Relaxed point defects in Cu2ZnIn2S5 (C2221)

Each is one defect in a periodic cell, named by the atoms that it adds and removes. Nearby atoms may have rearranged, and its site needn't be the most stable one. Unless it was free, the lattice is the bulk crystal's, which may come from another functional.

One interstitial In atom (Cu16In17S40Zn8, charge +2, atomic moments summing to 0.8 μB), relaxed in r2SCAN:
81
Lattice="0 10.9985 0 0 5.4992 -10.9758 -13.8324 2.7496 5.4879" pbc="T T T"
S -0.007 6.711 -9.595
S -0.052 12.192 -9.626
S -2.812 9.621 -9.43
S -2.788 15.124 -9.442
Cu -4.17 13.734 -8.253
Cu -1.381 5.481 -8.221
Cu -4.196 8.242 -8.223
Zn -6.85 11.022 -8.193
Cu -1.414 10.991 -8.223
Zn -6.857 16.501 -8.242
S -2.82 6.831 -7.039
S -2.819 12.337 -7.027
S -5.559 15.031 -6.974
S -5.588 9.528 -6.927
S -8.177 6.764 -6.76
S -0.053 9.721 -6.849
S -8.213 12.278 -6.771
In -4.223 5.49 -5.49
In -1.469 8.166 -5.482
Cu -12.461 8.284 -5.519
Zn -6.898 8.256 -5.461
Cu -9.601 10.984 -5.47
In -4.206 10.977 -5.474
Cu -12.445 13.741 -5.467
Zn -6.837 13.73 -5.532
In -1.486 13.766 -5.541
Cu -9.598 16.496 -5.477
S -11.005 6.938 -4.37
S -11.068 12.323 -4.295
S -8.139 15.193 -4.273
S -8.218 9.699 -4.178
S -0.031 6.656 -4.122
S -2.824 4.111 -3.966
S -5.588 6.949 -4.037
S -2.806 9.591 -3.964
S -0.116 12.284 -4.014
S -5.587 12.436 -4.037
In -9.482 13.616 -2.951
In -12.554 16.626 -2.966
Zn -6.875 5.47 -2.756
Cu -1.449 5.482 -2.754
In -9.623 8.233 -2.759
Cu -4.207 8.24 -2.742
Cu -1.434 10.923 -2.71
In -12.427 10.958 -2.722
Zn -6.891 10.984 -2.735
Cu -4.193 13.722 -2.745
S -10.653 15.498 -1.806
S -5.588 4.019 -1.456
S -2.837 6.845 -1.541
S -2.782 12.369 -1.53
S -13.821 7.01 -1.359
S -5.547 9.576 -1.447
S -0.07 4.326 -1.32
S -8.109 6.888 -1.319
S -0.007 9.738 -1.347
S -8.249 12.276 -1.297
S -11.029 9.585 -1.217
In -1.434 2.735 0.038
In -4.214 5.473 0.005
Cu -12.441 8.246 -0.01
In -1.478 8.222 -0.016
Zn -6.832 8.316 0.015
Cu -9.627 10.944 -0.028
In -4.174 11.015 0.015
Zn -6.895 13.72 -0.036
Cu -9.287 5.87 0.284
Cu -12.957 13.2 0.531
In -11.176 15.048 0.539
S -8.183 4.165 1.337
S -11.039 6.959 1.282
S -8.199 9.729 1.296
S -11.024 12.213 1.305
S -5.579 6.951 1.448
S -5.586 12.466 1.437
In -9.538 8.31 2.8
In -12.51 10.853 2.842
In -9.602 2.701 2.864
In -12.456 5.585 2.907
S -11.023 4.14 4.313
S -11.008 9.589 4.332

S in place of one Cu atom (Cu15In16S41Zn8, charge +1), loosely relaxed in r2SCAN:
80
Lattice="0 10.9985 0 0 5.4992 -10.9758 -13.8324 2.7496 5.4879" pbc="T T T"
S -0.026 12.19 -9.63
S -2.82 9.623 -9.46
S -2.802 15.089 -9.487
S -0.155 6.864 -9.448
Cu -1.457 5.434 -8.198
Cu -4.207 8.241 -8.247
Cu -1.414 10.989 -8.241
Cu -4.195 13.741 -8.241
S -2.8 6.876 -7.036
S -5.61 9.531 -6.956
S -2.812 12.356 -7.033
S -5.57 15.059 -6.952
S -8.225 6.784 -6.789
S -0.013 9.81 -6.846
S -8.172 12.348 -6.816
In -4.19 5.5 -5.489
In -1.393 8.239 -5.496
Zn -6.916 8.253 -5.492
In -4.217 10.982 -5.51
Cu -9.5 11.13 -5.462
Cu -12.427 13.744 -5.485
In -1.425 13.72 -5.5
Zn -6.861 13.766 -5.496
Cu -9.584 16.398 -5.541
S -12.135 8.849 -4.971
S -11.007 12.401 -4.267
S -10.873 6.707 -4.207
S -0.011 6.669 -4.157
S -8.228 9.704 -4.19
S -8.2 15.184 -4.191
S -5.603 6.945 -4.057
S -0.019 12.198 -4.112
S -2.801 4.107 -3.971
S -2.834 9.589 -4.002
S -5.595 12.438 -4.05
Cu -1.402 5.488 -2.757
Cu -4.211 8.236 -2.753
Cu -1.423 10.923 -2.791
Cu -4.205 13.738 -2.755
In -12.467 16.431 -2.753
Zn -6.907 5.507 -2.741
In -9.593 8.255 -2.714
Zn -6.912 11.004 -2.739
In -12.35 11.079 -2.665
In -9.609 13.768 -2.729
S -2.834 6.831 -1.556
S -2.816 12.323 -1.58
S -5.61 4.029 -1.454
S -5.602 9.536 -1.459
S -0.002 4.286 -1.365
S -13.826 6.995 -1.387
S -0.069 9.699 -1.446
S -8.214 6.786 -1.274
S -8.244 12.288 -1.292
S -11.025 9.598 -1.197
S -11.035 15.116 -1.209
In -1.523 2.8 -0.111
In -1.417 8.212 -0.065
Cu -9.619 5.481 -0.007
In -4.236 5.499 -0.01
Cu -12.425 8.208 -0.015
Zn -6.912 8.255 0.005
Cu -9.641 11 0.012
In -4.211 10.98 -0.01
Zn -6.925 13.736 0
Cu -12.433 13.752 0.008
S -11.025 6.849 1.211
S -11.063 12.352 1.222
S -8.256 4.182 1.306
S -8.233 9.706 1.29
S -5.603 6.95 1.448
S -5.594 12.441 1.434
In -9.634 2.682 2.722
In -12.495 5.525 2.697
Zn -6.914 5.486 2.726
In -9.627 8.245 2.721
In -12.49 10.957 2.733
Zn -6.903 10.992 2.73
S -10.88 4.319 4.245
S -11.045 9.593 4.24

S in place of one In atom (Cu16In15S41Zn8, charge +1), loosely relaxed in r2SCAN:
80
Lattice="0 10.9985 0 0 5.4992 -10.9758 -13.8324 2.7496 5.4879" pbc="T T T"
S 0 6.683 -9.601
S -2.808 9.595 -9.45
S -2.751 15.077 -9.323
Cu -1.386 5.442 -8.22
Cu -4.244 8.211 -8.243
Cu -1.383 10.975 -8.247
Cu -4.152 13.751 -8.218
Zn -6.896 16.536 -8.224
S -2.793 6.866 -7.008
S -2.781 12.342 -7.023
S -5.609 9.545 -6.928
S -5.6 15.051 -6.926
S -8.257 6.791 -6.759
S -8.243 12.303 -6.792
In -4.201 5.498 -5.484
Cu -12.416 8.23 -5.487
Zn -6.925 8.239 -5.488
In -1.368 8.222 -5.512
Cu -9.621 10.994 -5.486
In -4.207 10.991 -5.509
Cu -12.457 13.691 -5.513
In -1.406 13.737 -5.492
Zn -6.951 13.781 -5.509
Cu -9.648 16.481 -5.486
S -11.026 6.87 -4.252
S -11.023 12.369 -4.274
S -8.224 9.7 -4.179
S -8.246 15.209 -4.169
S 0.001 6.711 -4.095
S 0.001 12.214 -4.111
S -5.609 12.47 -4.094
S -13.818 14.944 -4.131
S -5.596 6.956 -4.025
S -2.784 9.606 -4.014
S -2.793 4.117 -3.947
Cu -4.156 8.236 -2.768
In -12.432 11 -2.765
Cu -1.382 10.969 -2.772
Zn -6.96 11.094 -2.802
Cu -4.206 13.741 -2.775
In -12.441 16.478 -2.752
Zn -6.91 5.493 -2.729
Cu -1.389 5.499 -2.726
In -9.634 8.254 -2.73
In -9.646 13.751 -2.729
S -2.951 12.203 -1.648
S -2.784 6.882 -1.504
S -5.443 9.672 -1.548
S -5.595 4.031 -1.438
S -0.069 4.204 -1.351
S -0.017 9.779 -1.35
S -13.814 12.531 -1.374
S -8.165 6.865 -1.278
S -13.812 7.022 -1.344
S -8.239 12.303 -1.288
S -11.042 9.629 -1.217
S -11.02 15.152 -1.201
S -4.25 10.99 -0.391
In -1.477 2.647 0.02
Zn -6.916 2.743 0.047
In -4.194 5.489 -0.007
Cu -9.603 5.552 -0.014
Cu -12.427 8.256 0.011
Cu -9.636 10.995 -0.004
Cu -12.411 13.747 0.005
Zn -6.866 8.28 0.073
In -1.432 8.278 0.076
S -11.037 6.875 1.219
S -11.027 12.369 1.232
S -8.251 4.231 1.295
S -8.218 9.72 1.295
S -5.67 1.52 1.522
S -5.565 6.947 1.465
In -9.616 2.756 2.746
Zn -6.923 5.501 2.745
In -9.631 8.261 2.731
In -12.423 5.495 2.761
In -12.438 11.006 2.761
S -11.025 4.12 4.28
S -11.054 9.599 4.272

Cu in place of one S atom (Cu17In16S39Zn8, charge +1), relaxed in r2SCAN:
80
Lattice="0 10.9985 0 0 5.4992 -10.9758 -13.8324 2.7496 5.4879" pbc="T T T"
S 0.001 12.212 -9.608
S -2.764 9.594 -9.452
S -2.812 15.146 -9.494
Cu -4.218 8.287 -8.254
Cu -1.388 10.97 -8.23
Cu -4.201 13.761 -8.235
Cu -1.638 5.283 -7.974
S -2.834 6.919 -6.991
S -2.784 12.384 -7.041
S -5.6 9.572 -6.937
S -5.599 15.061 -6.94
S -8.24 6.807 -6.79
S -8.232 12.319 -6.784
Cu -12.19 8.033 -5.75
In -4.233 5.509 -5.465
Zn -6.92 8.269 -5.497
In -1.379 8.278 -5.473
Cu -9.626 11.039 -5.472
In -4.198 11.025 -5.5
Cu -12.446 13.718 -5.505
Zn -6.923 13.773 -5.479
In -1.42 13.759 -5.496
Cu -9.637 16.515 -5.485
S -11.074 12.346 -4.273
S -11.021 6.904 -4.222
S -8.232 9.723 -4.199
S 0 12.222 -4.154
S -8.263 15.206 -4.175
S 0 6.734 -4.081
Cu -13.827 8.937 -4.118
S -2.792 4.145 -3.966
S -5.614 6.972 -4.036
S -2.805 9.642 -3.967
S -5.582 12.474 -4.035
In -12.58 10.868 -2.902
Cu -4.201 8.262 -2.752
Zn -6.914 11.017 -2.753
Cu -1.442 11.05 -2.777
In -9.674 13.72 -2.751
Zn -6.926 5.512 -2.74
Cu -1.391 5.494 -2.722
In -9.604 8.315 -2.7
Cu -4.175 13.758 -2.735
In -12.434 16.467 -2.744
S -5.591 4.063 -1.453
S -2.8 6.887 -1.536
S -5.596 9.563 -1.455
S -2.759 12.425 -1.498
S -13.789 7.078 -1.371
S -0.042 9.832 -1.369
S -13.805 12.491 -1.409
S -0.028 4.238 -1.348
S -8.237 6.817 -1.292
S -8.241 12.309 -1.303
S -11.066 9.68 -1.249
S -11.03 15.135 -1.212
Zn -6.921 2.772 -0.017
Cu -9.636 5.521 0
In -4.159 5.47 0.002
In -1.402 8.22 -0.002
Cu -12.394 8.316 0.023
Zn -6.907 8.258 0.002
Cu -9.636 11.008 -0.011
In -4.224 11.059 -0.045
Cu -12.44 13.739 -0.032
In -1.25 2.619 0.159
S -11.037 6.894 1.218
S -11.035 12.392 1.209
S -8.228 4.229 1.279
S -8.247 9.707 1.286
S -5.573 6.952 1.43
S -5.609 12.473 1.441
In -9.598 2.761 2.707
In -12.459 5.522 2.722
Zn -6.913 5.526 2.738
In -12.413 11.02 2.748
Zn -6.919 11.01 2.731
In -9.639 8.268 2.754
S -11 4.162 4.234
S -11.049 9.638 4.288

Cu in place of one S atom (Cu17In16S39Zn8, charge -1), loosely relaxed in r2SCAN:
80
Lattice="0 10.9985 0 0 5.4992 -10.9758 -13.8324 2.7496 5.4879" pbc="T T T"
Cu -0.115 6.07 -10.074
S -2.805 9.659 -9.499
S -2.863 15.17 -9.449
Cu -4.205 8.313 -8.296
Cu -1.355 10.937 -8.232
Cu -4.197 13.742 -8.21
Cu -1.55 5.37 -8.046
S -2.819 6.946 -7.017
S -2.764 12.361 -7.032
S -5.601 9.565 -6.939
S -5.6 15.061 -6.931
S -8.222 6.802 -6.796
S -8.276 12.31 -6.82
Cu -11.946 7.952 -5.682
In -4.205 5.538 -5.505
Zn -6.922 8.272 -5.49
In -1.322 8.305 -5.518
In -4.179 11.003 -5.495
Cu -12.45 13.671 -5.503
In -1.403 13.74 -5.471
Zn -6.966 13.752 -5.535
Cu -9.567 16.411 -5.538
Cu -9.637 11.063 -5.436
S -10.858 6.763 -4.176
S -8.243 9.704 -4.187
S -11.147 12.27 -4.232
S -8.255 15.136 -4.168
S -5.652 12.446 -4.124
S -13.826 14.977 -4.121
S -2.797 4.174 -3.992
S -5.619 6.958 -4.045
S -2.773 9.626 -3.975
In -12.648 10.398 -2.998
Cu -4.329 13.859 -2.893
Zn -6.967 5.507 -2.763
Cu -4.206 8.274 -2.764
Zn -6.922 11.014 -2.757
In -9.745 13.649 -2.785
Cu -1.387 5.521 -2.734
Cu -1.454 11.102 -2.741
In -12.439 16.49 -2.725
In -9.613 8.31 -2.645
S -3.016 12.437 -1.726
S -5.623 4.101 -1.471
S -2.788 6.931 -1.535
S -5.622 9.545 -1.455
S -13.746 12.382 -1.522
S -0.082 4.243 -1.355
S -8.225 6.795 -1.269
S -13.81 7.065 -1.335
S -8.239 12.311 -1.307
S -11.041 15.105 -1.216
S -10.975 9.639 -1.131
S -0.119 10.11 -1.074
In -4.206 11.064 -0.088
Cu -12.452 13.649 -0.098
In -1.451 2.496 0.048
Zn -6.914 2.768 -0.036
Cu -9.656 5.499 0.002
In -4.181 5.51 -0.016
Zn -6.917 8.257 0.019
Cu -9.611 11.038 0.043
Cu -12.432 8.332 0.068
In -1.429 8.263 0.06
S -11.066 6.85 1.232
S -11.043 12.385 1.236
S -8.215 4.219 1.273
S -8.231 9.703 1.321
S -13.812 14.929 1.335
S -5.589 6.963 1.448
S -13.818 9.557 1.449
S -5.604 12.466 1.424
In -9.595 2.749 2.69
Zn -6.919 5.522 2.742
In -9.696 8.274 2.728
Zn -6.901 11.01 2.73
In -12.5 5.509 2.778
In -12.487 11.166 2.901
S -10.955 4.15 4.233
S -11.07 9.614 4.297

Cu in place of one S atom (Cu17In16S39Zn8, charge -3), loosely relaxed in r2SCAN:
80
Lattice="0 10.9985 0 0 5.4992 -10.9758 -13.8324 2.7496 5.4879" pbc="T T T"
S -0.006 12.215 -9.581
S -2.766 9.576 -9.474
S -3.021 15.011 -9.525
Cu -1.947 5.654 -8.46
Cu -4.283 8.374 -8.277
Cu -1.387 10.945 -8.2
Cu -4.281 13.636 -8.173
Zn -6.886 16.512 -8.186
S -2.971 6.993 -6.976
S -2.841 12.301 -7.032
S -5.674 9.573 -6.908
S -8.255 12.341 -6.851
S -5.583 15.049 -6.905
S -8.254 6.794 -6.767
In -0.984 13.663 -5.79
Cu -12.125 8.031 -5.643
In -1.318 8.265 -5.581
Zn -6.926 8.23 -5.457
In -4.179 10.995 -5.489
Cu -9.586 11.063 -5.457
Cu -12.503 13.723 -5.525
Zn -6.947 13.759 -5.505
Cu -9.683 16.505 -5.456
In -4.113 5.43 -5.428
S -10.888 12.565 -4.32
S -8.271 9.667 -4.178
S -8.197 15.25 -4.194
S -2.622 4.017 -4.114
S -11.08 6.744 -4.117
S -0.021 6.738 -4.071
S -5.633 12.447 -4.077
S -5.574 6.931 -4.039
S -2.778 9.584 -3.996
Cu -13.624 9.006 -3.843
In -12.257 10.867 -3.024
Cu -4.166 13.817 -2.895
Zn -6.953 11.005 -2.775
Cu -1.371 5.368 -2.711
Zn -6.91 5.538 -2.723
Cu -4.175 8.243 -2.748
In -9.736 8.258 -2.693
Cu -1.489 10.995 -2.682
In -9.631 13.861 -2.706
In -12.803 16.576 -2.394
S -13.798 7.872 -1.927
S -2.765 6.86 -1.551
S -2.921 12.396 -1.602
S -5.558 4.073 -1.491
S -5.644 9.529 -1.498
S -13.717 12.473 -1.447
S -8.26 6.797 -1.287
S -0.021 9.814 -1.272
S -8.184 12.363 -1.306
S -0.11 4.131 -1.223
S -11.042 15.151 -1.171
S -10.827 9.753 -1.097
Cu -12.436 8.431 -0.104
In -4.25 11.027 -0.092
Zn -6.875 2.803 -0.019
In -4.097 5.438 -0.005
Cu -9.691 5.55 0.046
Zn -6.918 8.228 -0.02
Cu -12.426 13.712 0.006
In -1.408 8.214 0.057
Cu -9.471 11.088 0.113
In -1.346 2.206 0.336
S -11.168 6.906 1.208
S -8.236 4.23 1.281
S -10.985 12.369 1.256
S -5.6 6.893 1.381
S -8.161 9.681 1.353
S -5.621 12.46 1.439
S -13.782 14.803 1.518
In -9.615 2.781 2.746
Zn -6.919 5.525 2.725
In -9.721 8.275 2.694
In -12.551 5.489 2.81
In -12.472 11.052 2.76
S -10.966 4.167 4.291
S -11.075 9.643 4.262

Cu in place of one S atom (Cu17In16S39Zn8, charge -2, atomic moments summing to 0.7 μB), loosely relaxed in r2SCAN:
80
Lattice="0 10.9985 0 0 5.4992 -10.9758 -13.8324 2.7496 5.4879" pbc="T T T"
S -0.011 12.2 -9.589
S -2.735 9.519 -9.503
S -2.974 15.029 -9.523
Cu -4.26 8.336 -8.284
Cu -1.886 5.374 -8.152
Cu -1.42 10.933 -8.236
Cu -4.278 13.66 -8.193
Zn -6.902 16.508 -8.198
S -2.945 6.962 -6.969
S -2.862 12.29 -7.046
S -5.654 9.558 -6.922
S -5.604 15.041 -6.911
S -8.253 6.796 -6.77
S -8.265 12.315 -6.826
In -1.041 13.669 -5.811
Cu -12.165 7.991 -5.683
Zn -6.922 8.234 -5.468
In -1.369 8.269 -5.529
In -4.202 10.996 -5.489
Cu -12.459 13.735 -5.504
Zn -6.963 13.753 -5.495
In -4.15 5.424 -5.427
Cu -9.622 11.042 -5.449
Cu -9.685 16.532 -5.446
S -10.967 12.469 -4.272
S -8.256 9.677 -4.184
S -8.229 15.236 -4.19
S -2.639 4.011 -4.122
S -0.017 6.737 -4.086
S -11.094 6.767 -4.136
S -5.627 12.455 -4.067
S -5.586 6.927 -4.042
S -2.81 9.599 -3.975
Cu -13.698 9.044 -3.868
Cu -4.154 13.8 -2.869
Cu -1.399 5.396 -2.754
In -12.403 10.927 -2.841
Zn -6.945 11.01 -2.765
Zn -6.918 5.52 -2.728
Cu -4.199 8.238 -2.741
In -9.714 8.257 -2.721
Cu -1.482 11.001 -2.698
In -9.668 13.837 -2.72
In -12.816 16.557 -2.409
S -13.619 7.932 -1.954
S -2.783 6.852 -1.556
S -2.869 12.413 -1.564
S -5.558 4.066 -1.488
S -5.629 9.547 -1.476
S -13.78 12.53 -1.372
S -0.054 4.209 -1.301
S -8.253 6.806 -1.301
S -0.036 9.787 -1.325
S -8.192 12.377 -1.318
S -11.057 15.163 -1.183
S -10.824 9.778 -1.138
In -4.234 11.048 -0.073
Zn -6.882 2.804 -0.021
In -4.097 5.42 0.002
Cu -9.663 5.538 0.019
Zn -6.909 8.228 -0.021
In -1.405 8.196 0.028
Cu -12.367 8.46 -0.045
Cu -12.415 13.749 0.039
Cu -9.467 11.104 0.087
In -1.185 2.359 0.174
S -11.121 6.913 1.193
S -8.241 4.226 1.289
S -8.175 9.682 1.334
S -10.989 12.377 1.253
S -5.591 6.89 1.383
S -5.626 12.458 1.44
S -13.817 14.859 1.485
Zn -6.915 5.52 2.733
In -9.687 8.268 2.71
In -12.448 11.029 2.749
In -9.617 2.779 2.752
In -12.516 5.504 2.757
S -11.009 4.158 4.282
S -11.054 9.639 4.264

Cu in place of one In atom (Cu17In15S40Zn8, charge -2), relaxed in r2SCAN:
80
Lattice="0 10.9985 0 0 5.4992 -10.9758 -13.8324 2.7496 5.4879" pbc="T T T"
S -0.015 12.201 -9.598
S -2.802 9.625 -9.448
S -2.788 15.129 -9.446
Cu -1.428 5.554 -8.185
Cu -4.151 8.217 -8.188
Zn -6.912 11.001 -8.213
Cu -1.367 10.957 -8.177
Cu -4.201 13.757 -8.231
Zn -6.905 16.5 -8.231
S -2.812 12.37 -7.016
S 0 4.281 -6.861
S -2.692 6.987 -6.94
S -5.591 9.556 -6.935
S -5.584 15.074 -6.923
S -8.236 6.803 -6.789
S -8.242 12.314 -6.782
S -0.121 9.694 -6.746
In -4.099 5.593 -5.551
Cu -12.43 8.246 -5.493
Zn -6.899 8.254 -5.493
Cu -1.413 8.252 -5.488
Cu -9.638 11.008 -5.478
Cu -12.432 13.744 -5.492
In -1.414 13.748 -5.489
Zn -6.886 13.753 -5.492
Cu -9.638 16.489 -5.501
In -4.096 10.905 -5.43
S -11.032 6.862 -4.265
S -0.119 6.801 -4.234
S -8.234 9.698 -4.19
S -11.059 12.351 -4.247
S -8.239 15.189 -4.195
S -13.819 9.465 -4.11
S -0.002 12.217 -4.118
S -5.584 12.427 -4.064
S -2.813 4.129 -3.968
S -5.595 6.948 -4.049
S -2.696 9.516 -4.043
Zn -6.912 5.508 -2.764
Cu -1.374 5.541 -2.805
Cu -4.153 8.276 -2.797
Cu -1.433 10.947 -2.796
Zn -6.904 11.007 -2.752
In -9.656 13.739 -2.754
Cu -4.201 13.741 -2.754
In -9.661 8.269 -2.742
In -12.454 16.486 -2.738
In -12.544 11.063 -2.646
S -2.799 6.877 -1.538
S -5.588 9.547 -1.457
S -2.788 12.37 -1.537
S -5.602 4.055 -1.449
S -0.015 4.294 -1.383
S -8.24 6.806 -1.308
S -8.236 12.3 -1.301
S -11.05 9.622 -1.218
S -11.039 15.111 -1.214
In -1.393 2.745 0.011
Zn -6.915 2.755 0.002
Cu -9.635 5.498 -0.003
In -4.176 5.503 -0.005
Cu -12.482 8.294 0.048
Zn -6.914 8.258 -0.01
In -1.393 8.252 -0.016
Cu -9.644 10.998 -0.004
In -4.184 11.001 -0.005
Cu -12.487 13.701 -0.049
S -11.035 6.882 1.212
S -11.049 12.372 1.214
S -8.238 4.199 1.308
S -8.236 9.701 1.298
S -5.604 6.949 1.441
S -5.589 12.457 1.446
In -12.544 10.934 2.643
In -9.661 2.731 2.735
In -12.455 5.508 2.734
In -9.656 8.262 2.749
S -13.823 12.53 4.105
S -11.06 9.644 4.245
S -11.031 4.135 4.262

Cu in place of one In atom (Cu17In15S40Zn8, charge -1, atomic moments summing to 0.9 μB), relaxed in r2SCAN:
80
Lattice="0 10.9985 0 0 5.4992 -10.9758 -13.8324 2.7496 5.4879" pbc="T T T"
S -0.014 12.204 -9.589
S -2.795 9.614 -9.459
S -2.792 15.145 -9.428
Cu -1.437 5.572 -8.186
Cu -4.16 8.211 -8.192
Cu -1.377 10.947 -8.18
Zn -6.912 11.005 -8.218
Cu -4.203 13.755 -8.23
Zn -6.905 16.5 -8.229
S -2.809 12.367 -7.019
S -0.012 4.289 -6.857
S -2.702 7.006 -6.93
S -5.594 9.55 -6.94
S -5.572 15.081 -6.92
S -8.239 6.801 -6.788
S -0.113 9.693 -6.76
S -8.237 12.314 -6.782
In -4.113 5.589 -5.532
Cu -12.437 8.245 -5.492
Cu -1.403 8.247 -5.49
Zn -6.91 8.255 -5.493
In -4.114 10.913 -5.452
Cu -9.639 11.011 -5.478
Cu -12.442 13.745 -5.492
In -1.421 13.748 -5.49
Zn -6.879 13.751 -5.492
Cu -9.639 16.486 -5.499
S -11.036 6.863 -4.268
S -11.058 12.36 -4.251
S -0.111 6.803 -4.216
S -8.238 9.702 -4.191
S -8.235 15.187 -4.198
S -13.821 9.474 -4.111
S -2.706 9.493 -4.057
S -0.013 12.21 -4.122
S -5.572 12.421 -4.064
S -2.809 4.133 -3.964
S -5.597 6.954 -4.046
Zn -6.914 5.505 -2.762
Cu -1.38 5.549 -2.798
Cu -4.162 8.283 -2.791
Cu -1.441 10.923 -2.799
Zn -6.906 11.007 -2.754
In -9.647 13.74 -2.751
Cu -4.201 13.743 -2.753
In -9.655 8.264 -2.743
In -12.514 11.059 -2.657
In -12.45 16.494 -2.736
S -2.788 12.353 -1.557
S -5.597 4.053 -1.452
S -2.794 6.887 -1.524
S -5.582 9.547 -1.456
S -0.013 4.29 -1.392
S -8.24 6.801 -1.306
S -8.23 12.299 -1.299
S -11.048 9.621 -1.215
S -11.045 15.113 -1.216
In -1.391 2.74 -0.009
Zn -6.916 2.76 0.002
Cu -9.641 5.499 -0.001
In -4.18 5.5 -0.004
Cu -12.49 8.293 0.046
Zn -6.915 8.254 -0.01
In -1.39 8.258 0.007
Cu -9.642 10.997 -0.003
In -4.187 11.001 -0.004
Cu -12.492 13.704 -0.049
S -11.042 6.884 1.213
S -11.047 12.373 1.21
S -8.239 4.203 1.307
S -8.231 9.702 1.297
S -5.597 6.952 1.44
S -5.585 12.457 1.444
In -9.656 2.735 2.737
In -12.446 5.501 2.731
In -9.649 8.261 2.748
In -12.514 10.939 2.653
S -13.825 12.522 4.104
S -11.059 9.639 4.25
S -11.035 4.134 4.266

Zn in place of one S atom (Cu16In16S39Zn9, charge +2), relaxed in r2SCAN:
80
Lattice="0 10.9985 0 0 5.4992 -10.9758 -13.8324 2.7496 5.4879" pbc="T T T"
Zn -0.002 6.236 -9.609
S -0.001 12.207 -9.605
S -2.783 9.614 -9.452
S -2.814 15.134 -9.508
Cu -4.211 8.281 -8.25
Cu -1.403 10.979 -8.225
Cu -4.2 13.764 -8.234
Cu -1.625 5.247 -7.988
S -2.815 6.902 -7.013
S -2.791 12.386 -7.035
S -5.598 9.563 -6.942
S -5.595 15.062 -6.943
S -8.241 6.809 -6.788
S -8.234 12.313 -6.779
Cu -12.211 8.01 -5.731
In -4.236 5.514 -5.474
Zn -6.919 8.269 -5.497
In -1.391 8.265 -5.472
Cu -9.633 11.036 -5.472
In -4.206 11.017 -5.503
Cu -12.437 13.73 -5.504
In -1.432 13.748 -5.482
Zn -6.921 13.775 -5.488
Cu -9.639 16.523 -5.484
S -11.055 12.366 -4.275
S -11.024 6.897 -4.211
S -8.233 9.723 -4.201
S -8.254 15.219 -4.188
S -0.004 12.218 -4.144
S -2.795 4.15 -3.964
S -5.609 6.974 -4.04
S -2.811 9.631 -3.973
S -5.592 12.467 -4.044
Cu -4.203 8.257 -2.754
In -12.443 10.956 -2.765
Zn -6.914 11.013 -2.752
Cu -1.446 11.026 -2.785
Cu -4.204 13.763 -2.763
Zn -6.921 5.516 -2.747
Cu -1.392 5.505 -2.735
In -9.581 8.302 -2.702
In -9.638 13.742 -2.749
In -12.433 16.45 -2.735
S -2.81 12.393 -1.56
S -5.594 4.064 -1.455
S -2.804 6.88 -1.541
S -5.599 9.552 -1.462
S -0.01 4.265 -1.367
S -13.787 7.058 -1.357
S -0.044 9.815 -1.385
S -13.821 12.518 -1.39
S -8.231 6.806 -1.288
S -8.234 12.309 -1.301
S -11.015 9.648 -1.183
S -11.024 15.128 -1.208
In -1.392 2.712 0.013
Zn -6.918 2.773 -0.013
Cu -9.63 5.514 0.001
In -4.193 5.499 -0.002
In -1.401 8.203 -0.011
Cu -12.394 8.288 0.03
Zn -6.91 8.258 0.001
Cu -9.608 11.018 0.019
In -4.251 11.046 -0.041
Cu -12.443 13.755 -0.02
S -11.028 6.879 1.223
S -11.034 12.398 1.207
S -8.227 4.229 1.282
S -8.237 9.703 1.296
S -5.582 6.965 1.443
S -13.827 9.478 1.395
S -5.606 12.475 1.444
In -9.591 2.764 2.713
In -12.447 5.509 2.721
Zn -6.914 5.522 2.744
In -12.4 11.005 2.735
Zn -6.915 11.015 2.737
In -9.633 8.262 2.755
S -11.015 4.147 4.255
S -11.04 9.639 4.288

Zn in place of one S atom (Cu16In16S39Zn9, charge -2), relaxed in r2SCAN:
80
Lattice="0 10.9985 0 0 5.4992 -10.9758 -13.8324 2.7496 5.4879" pbc="T T T"
S -0.022 12.244 -9.638
S -2.812 9.626 -9.481
S -2.791 15.132 -9.496
Cu -1.369 5.524 -8.301
Cu -1.459 11.064 -8.296
Cu -4.202 13.788 -8.279
Cu -4.193 8.258 -8.249
Zn -6.85 16.537 -8.22
S -2.792 6.871 -7.056
S -5.603 9.549 -6.967
S -2.848 12.414 -7.037
S 0 4.277 -6.89
S -0.106 9.892 -6.912
S -8.265 12.323 -6.856
S -5.576 15.057 -6.939
S -8.222 6.797 -6.81
In -1.394 8.32 -5.569
In -4.17 5.514 -5.508
Cu -12.449 8.174 -5.481
Zn -6.936 8.266 -5.48
In -4.214 11 -5.517
Cu -12.445 13.749 -5.497
Zn -6.939 13.737 -5.539
In -1.385 13.725 -5.515
Cu -9.634 16.481 -5.529
Cu -9.595 11.055 -5.448
S -10.983 6.856 -4.303
S -11.071 12.386 -4.301
S -8.228 9.677 -4.218
S -8.225 15.179 -4.232
S -0.207 6.719 -4.06
S -5.587 6.935 -4.075
S -13.793 9.474 -4.133
S -0.015 12.205 -4.124
S -5.616 12.447 -4.079
S -2.816 4.086 -3.994
S -2.829 9.625 -3.993
Zn -6.9 5.464 -2.778
Cu -4.21 8.247 -2.785
Zn -6.942 10.957 -2.816
Cu -1.389 10.953 -2.762
In -9.681 13.731 -2.821
Cu -4.19 13.692 -2.773
In -12.384 16.525 -2.824
Cu -1.498 5.432 -2.683
In -9.846 8.46 -2.482
In -12.227 10.852 -2.467
S -2.778 12.354 -1.554
S -5.564 4.008 -1.477
S -2.845 6.885 -1.52
S -5.598 9.551 -1.479
S -0.025 4.261 -1.378
S -8.152 6.722 -1.349
S -8.236 12.3 -1.341
S -11.029 15.131 -1.263
Zn -11.077 9.645 -0.393
Cu -9.593 5.495 -0.069
Zn -6.911 8.181 -0.09
In -1.373 8.274 -0.063
Cu -12.474 13.769 -0.085
In -1.37 2.701 0.039
In -4.221 5.486 -0.01
In -4.199 10.997 -0.044
Zn -6.923 13.759 -0.035
Cu -12.723 7.997 0.315
Cu -9.365 11.278 0.344
S -11.064 6.735 1.229
S -11.011 12.531 1.229
S -8.21 4.212 1.278
S -8.099 9.69 1.311
S -5.588 6.959 1.432
S -5.581 12.469 1.403
In -9.684 8.272 2.621
In -12.365 10.918 2.584
Zn -6.916 5.523 2.726
In -9.616 2.845 2.801
In -12.445 5.415 2.816
S -13.772 12.478 4.024
S -11.038 9.592 4.223
S -11.021 4.126 4.368
